Crystal record: Lu2Pd5PtSi (Cm)

This crystal was derived from Y2Pt6Si (R-3m; itself a constructed crystal) by replacing 83.3% of the Pt by Pd in an ordered pattern, then replacing Y by Lu.

Structure relaxed by r2SCAN in the program VASP. Relaxed separately: PBEsol (VASP).

Computing times, on virtual CPUs of a shared Intel Xeon server
Method | k-points | One run
r2SCAN (VASP) | 7×7×7 | not given
r2SCAN (GPAW) | 7×7×7 | 16 min on 8 CPUs
PBEsol (VASP) | 7×7×7 | not given
OFR2 (VASP) | 7×7×7 | not given
One run is the wall time to compute the 9-atom cell from scratch, at fixed geometry with those k-points, plus any analysis of its bands, orbitals and charges, which differs between methods.

A machine-learned potential finds that this structure, once disturbed, distorts and gains at least 16 meV per atom. The density of states is a broadened average over interpolated bands, and can be 20% or more from the value at the Fermi level itself.

data_Lu2Pd5PtSi
_symmetry_space_group_name_H-M 'Cm'
_symmetry_Int_Tables_number 8
_cell_length_a 9.758
_cell_length_b 5.638
_cell_length_c 6.458
_cell_angle_alpha 90
_cell_angle_beta 119.89
_cell_angle_gamma 90
loop_
_atom_site_label
_atom_site_fract_x
_atom_site_fract_y
_atom_site_fract_z
Si1 0.9967 0 0.9997
Lu1 0.729 0 0.1752
Lu2 0.2736 0 0.8233
Pd1 0.0198 0.254 0.3035
Pd2 0.4816 0.2468 0.6976
Pd3 0.2681 0 0.2925
Pt1 0.7297 0 0.7072

Property | r2SCAN | PBEsol
Formation energy (eV/atom) | −0.967 | −0.932
Volume per atom (Å³) | 17.11 | 16.74
Density of states at E_F (states/eV per atom) | 0.28 | 0.28

It has no band gap in r2SCAN. The machine-learned potential SevenNet-l3i5 has no result, as it relaxes the parent to another structure.